Relaxed surfaces of Tl2Hf5B8 (P-6m2)

Miller indices refer to the conventional cell with roughly a = 3.2 Å, c = 43.6 Å. A slab's termination, or an adsorbate's site, needn't be the most stable one. Unless it was free, the lattice is the bulk crystal's, which may come from another functional.

A (10-16) slab (80 B, 50 Hf and 20 Tl atoms), relaxed in r2SCAN with the first 60 atoms held:
150
Lattice="3.1686 0 0 0 46.9807 0 0 0 27.212" pbc="T T F"
B 1.584 35.7 11.287
B 0 28.244 11.427
B 1.584 4.953 11.502
Hf 0 33.752 11.535
Hf 1.584 10.401 11.587
B 0 44.478 11.642
Hf 1.584 26.3 11.676
Hf 0 3.012 11.752
B 1.584 31.806 11.783
B 0 8.52 11.859
B 0 24.357 11.925
Tl 0 39.929 11.892
Hf 1.584 42.609 11.919
B 1.584 1.07 12.002
B 0 31.487 12.64
B 1.584 8.204 12.718
Tl 0 16.118 12.749
Hf 0 36.928 12.723
B 1.584 24.032 12.78
B 0 0.749 12.858
Hf 1.584 29.544 12.89
Hf 0 6.256 12.966
Tl 1.584 19.383 12.994
B 1.584 35.05 12.997
Hf 0 22.155 13.055
B 0 27.603 13.14
Hf 1.584 45.785 13.107
B 1.584 4.312 13.215
Tl 0 12.532 13.361
B 0 43.846 13.358
B 0 34.738 13.857
B 1.584 27.282 13.997
B 0 3.992 14.072
Hf 1.584 32.79 14.105
Hf 0 9.44 14.157
Hf 0 25.338 14.246
B 1.584 43.517 14.212
Hf 1.584 2.05 14.322
B 1.584 7.558 14.429
B 0 30.844 14.353
B 1.584 23.395 14.495
Tl 1.584 38.967 14.462
Hf 0 41.647 14.489
B 0 0.109 14.572
B 1.584 30.525 15.21
B 0 7.242 15.288
Tl 1.584 15.156 15.319
Hf 1.584 35.966 15.293
B 0 23.07 15.351
B 1.584 46.768 15.428
Hf 1.584 5.294 15.536
Hf 0 28.582 15.46
Tl 0 18.421 15.564
Hf 1.584 21.193 15.625
B 0 34.088 15.567
B 1.584 26.641 15.71
Hf 0 44.823 15.677
B 0 3.35 15.785
Tl 1.584 11.57 15.931
B 1.584 42.884 15.928
Tl 1.584 21.776 7.123
Tl 0 18.859 7.157
B 0 33.277 7.646
Hf 0 38.667 7.589
B 1.584 9.947 7.691
Hf 0 8.135 7.837
B 1.584 25.963 7.794
Hf 1.584 31.527 7.767
B 0 2.524 7.86
Hf 0 24.3 7.869
Hf 1.584 0.775 7.988
B 1.584 37.064 7.979
Tl 0 15.309 8.149
B 0 29.707 8.129
B 1.584 6.36 8.205
B 0 45.875 8.347
B 0 36.64 8.705
Hf 0 11.206 8.821
B 1.584 29.27 8.798
B 0 5.922 8.887
Hf 1.584 34.667 8.892
Tl 1.584 41.016 8.858
Hf 0 27.312 9.043
B 1.584 45.473 9.005
Hf 1.584 3.933 9.085
B 1.584 9.384 9.337
B 0 32.739 9.285
B 1.584 25.369 9.427
Hf 0 43.654 9.361
B 0 2.004 9.5
Tl 0 20.601 10.028
B 1.584 32.429 10.108
B 0 9.115 10.17
Tl 1.584 17.694 10.155
B 0 25.025 10.231
Hf 1.584 37.93 10.181
B 1.584 1.698 10.323
Tl 1.584 13.426 10.442
Hf 0 30.507 10.383
B 0 36.001 10.413
Hf 1.584 7.19 10.459
Hf 1.584 23.155 10.467
B 0 5.244 10.627
B 1.584 28.569 10.561
Hf 0 46.754 10.597
B 1.584 44.817 10.797
B 1.584 33.775 16.434
B 0 26.345 16.584
Hf 0 31.817 16.613
B 1.584 3.029 16.653
Hf 1.584 8.475 16.744
Hf 0 1.088 16.833
Hf 1.584 24.394 16.751
B 0 42.556 16.8
B 1.584 29.888 16.888
B 0 6.585 16.965
B 0 22.471 17.045
Hf 1.584 40.67 17.025
Tl 0 37.985 17.088
B 1.584 46.142 17.105
B 0 29.577 17.709
B 1.584 6.245 17.774
B 1.584 22.181 17.865
B 0 45.826 17.927
Hf 0 34.905 17.954
Hf 1.584 27.648 18.124
Hf 0 4.303 18.175
Tl 0 13.576 18.227
B 1.584 33.061 18.207
Tl 1.584 17.472 18.329
B 0 25.658 18.327
Hf 1.584 43.892 18.332
B 1.584 2.33 18.415
Hf 0 20.346 18.385
B 0 41.898 18.519
B 0 32.645 18.869
Tl 0 10.378 18.955
B 1.584 25.22 19.004
B 0 1.895 19.082
Hf 1.584 30.794 19.229
B 1.584 41.435 19.235
Hf 0 7.307 19.311
B 0 29.048 19.347
Hf 1.584 0.066 19.444
B 1.584 5.677 19.41
Hf 0 23.438 19.369
B 1.584 21.637 19.513
B 0 45.297 19.568
Tl 1.584 37.059 19.729
Hf 0 39.838 19.698

A (10-12) slab (64 B, 40 Hf and 16 Tl atoms), relaxed in r2SCAN with the first 45 atoms held:
120
Lattice="3.1686 0 0 0 44.3422 0 0 0 25.7547" pbc="T T F"
B 1.584 10.229 10.943
B 0 32.189 10.916
B 0 3.235 10.992
Hf 1.584 40.823 11.072
B 0 35.623 11.345
B 0 6.68 11.422
B 1.584 13.668 11.372
B 1.584 28.631 11.395
Hf 1.584 1.481 11.695
B 1.584 32.075 11.824
B 0 39.06 11.773
B 0 10.116 11.851
Tl 1.584 17.919 11.902
Hf 1.584 4.846 12.115
Hf 0 26.869 12.097
B 0 13.56 12.28
B 1.584 35.511 12.253
Tl 0 43.21 12.291
Hf 1.584 8.286 12.544
Hf 0 30.242 12.517
Tl 1.584 24.159 12.68
B 1.584 38.956 12.682
B 0 3.018 12.809
Hf 0 33.679 12.946
Hf 1.584 11.723 12.973
B 0 6.455 13.237
Tl 0 20.926 13.199
B 1.584 28.41 13.21
Hf 1.584 15.096 13.393
Hf 0 37.119 13.375
B 1.584 31.849 13.639
B 1.584 2.896 13.715
B 0 9.889 13.666
Hf 0 40.483 13.795
B 1.584 6.341 14.145
B 0 13.329 14.095
B 0 28.292 14.118
B 1.584 35.283 14.068
Hf 0 1.142 14.418
B 0 31.735 14.547
B 1.584 38.72 14.496
B 1.584 9.777 14.574
Tl 0 17.579 14.625
Hf 0 4.506 14.838
Hf 1.584 26.53 14.819
Tl 0 20.966 7.548
Hf 1.584 12.311 7.639
Hf 0 34.335 7.625
Hf 1.584 15.516 7.881
Hf 0 37.784 8.039
B 0 7.119 8.132
B 1.584 29.013 8.118
B 0 10.67 8.323
B 1.584 32.697 8.287
B 1.584 3.497 8.414
Hf 0 41.027 8.362
B 1.584 7.025 8.62
Tl 0 18.059 8.616
B 0 28.953 8.624
B 1.584 35.97 8.649
B 0 13.902 8.684
Hf 0 1.898 8.921
B 1.584 10.47 9.105
B 0 32.473 9.075
B 1.584 39.358 9.085
Tl 1.584 43.554 9.11
Hf 0 5.082 9.332
Tl 0 24.55 9.439
Hf 1.584 27.154 9.43
B 0 35.847 9.541
B 1.584 13.822 9.572
Hf 0 8.687 9.831
Hf 1.584 30.642 9.767
B 0 39.261 9.981
B 1.584 3.337 10.147
Hf 0 12.067 10.315
Hf 1.584 34.05 10.279
Tl 1.584 21.816 10.364
B 1.584 6.782 10.494
B 0 28.745 10.491
Hf 0 15.434 10.597
Hf 1.584 37.453 10.675
B 1.584 13.242 15.002
B 0 35.148 14.972
Tl 1.584 42.921 15.052
Hf 0 7.924 15.206
Hf 1.584 29.882 15.174
B 0 38.65 15.41
B 1.584 2.695 15.521
Hf 0 11.342 15.724
Tl 0 23.807 15.689
Hf 1.584 33.267 15.671
B 0 28.111 15.908
B 1.584 6.133 15.956
Hf 0 14.864 16.085
Hf 1.584 36.796 16.072
B 0 2.576 16.388
B 1.584 9.511 16.405
B 0 31.476 16.389
Hf 1.584 40.229 16.555
Tl 1.584 20.862 16.674
B 0 6.018 16.843
B 1.584 28.003 16.8
B 0 34.896 16.84
B 1.584 13.03 16.868
B 0 9.283 17.197
B 1.584 31.263 17.171
B 0 38.428 17.288
Hf 1.584 0.96 17.365
B 0 12.985 17.371
B 1.584 34.855 17.364
Hf 0 26.323 17.529
Hf 1.584 4.158 17.555
Tl 1.584 17.47 17.597
Hf 0 29.614 17.83
B 1.584 38.319 17.794
Hf 1.584 7.656 17.855
Tl 0 42.631 17.879
B 0 2.512 18.131
Tl 1.584 23.893 18.789
